Relaxed crystal structures

CaB4O6F2 (P-1), relaxed in r2SCAN:
{"group": "P-1", "cell": {"a": 6.465, "b": 6.485, "c": 8.766, "alpha": 98.56, "beta": 98.55, "gamma": 119.53}, "sites": [["Ca", "2i", 0.1298, 0.3847, 0.2566], ["B", "2i", 0.0101, 0.2506, 0.8174], ["B", "2i", 0.2738, 0.1205, 0.7223], ["B", "2i", 0.3367, 0.5108, 0.693], ["B", "2i", 0.4488, 0.0407, 0.2638], ["O", "2i", 0.0532, 0.0578, 0.7538], ["O", "2i", 0.1633, 0.4803, 0.7841], ["O", "2i", 0.2439, 0.8158, 0.2371], ["O", "2i", 0.3231, 0.9363, 0.7118], ["O", "2i", 0.4278, 0.3442, 0.7022], ["O", "2i", 0.4425, 0.2471, 0.266], ["F", "2i", 0.0607, 0.2832, 0.9904], ["F", "2i", 0.2138, 0.4548, 0.5237]]}

Ca2B2O5 (P212121), relaxed in r2SCAN:
{"group": "P2_12_12_1", "cell": {"a": 3.545, "b": 6.342, "c": 19.217}, "sites": [["Ca", "4a", 0.2045, 0.1988, 0.2893], ["Ca", "4a", 0.2027, 0.058, 0.5619], ["B", "4a", 0.1439, 0.4984, 0.5825], ["B", "4a", 0.1845, 0.2841, 0.8437], ["O", "4a", 0.0019, 0.2019, 0.9039], ["O", "4a", 0.1879, 0.5154, 0.3523], ["O", "4a", 0.2007, 0.4422, 0.5153], ["O", "4a", 0.2072, 0.3596, 0.635], ["O", "4a", 0.2094, 0.1745, 0.7832]]}

Ca5(BO3)3F (Cm), relaxed in r2SCAN:
{"group": "Cm", "cell": {"a": 8.122, "b": 16.041, "c": 3.534, "beta": 100.77}, "sites": [["Ca", "2a", 0, 0, 0], ["Ca", "4b", 0.112, 0.3824, 0.2933], ["Ca", "4b", 0.235, 0.1783, 0.6357], ["B", "2a", 0.3542, 0, 0.6758], ["B", "4b", 0.4194, 0.304, 0.0495], ["O", "2a", 0.1822, 0, 0.5869], ["O", "4b", 0.0569, 0.1453, 0.06], ["O", "4b", 0.2639, 0.3272, 0.8476], ["O", "4b", 0.4321, 0.2282, 0.2368], ["O", "4b", 0.4413, 0.0742, 0.7212], ["F", "2a", 0.7952, 0, 0.3928]]}

CaB6O10 (P21/c), relaxed in r2SCAN:
{"group": "P2_1/c", "cell": {"a": 9.81, "b": 8.715, "c": 9.094, "beta": 116.8}, "sites": [["Ca", "4e", 0.2208, 0.1155, 0.4611], ["B", "4e", 0.0824, 0.0254, 0.7641], ["B", "4e", 0.0815, 0.735, 0.3776], ["B", "4e", 0.2167, 0.53, 0.5624], ["B", "4e", 0.3251, 0.5542, 0.2532], ["B", "4e", 0.4433, 0.1199, 0.2808], ["B", "4e", 0.4981, 0.2277, 0.0596], ["O", "4e", 0.0237, 0.6331, 0.2495], ["O", "4e", 0.0509, 0.6124, 0.8504], ["O", "4e", 0.1547, 0.0768, 0.9362], ["O", "4e", 0.169, 0.6822, 0.5344], ["O", "4e", 0.1961, 0.033, 0.6982], ["O", "4e", 0.3189, 0.0064, 0.219], ["O", "4e", 0.3741, 0.6382, 0.3966], ["O", "4e", 0.4048, 0.549, 0.1632], ["O", "4e", 0.4216, 0.2308, 0.1531], ["O", "4e", 0.4302, 0.1902, 0.4192]]}

Ca3(BO3)2 (R-3c), relaxed in r2SCAN:
{"group": "R-3c", "cell": {"a": 8.624, "c": 11.773}, "sites": [["Ca", "18e", 0.3586, 0, 0.25], ["B", "12c", 0, 0, 0.1174], ["O", "36f", 0.0129, 0.1663, 0.385]]}
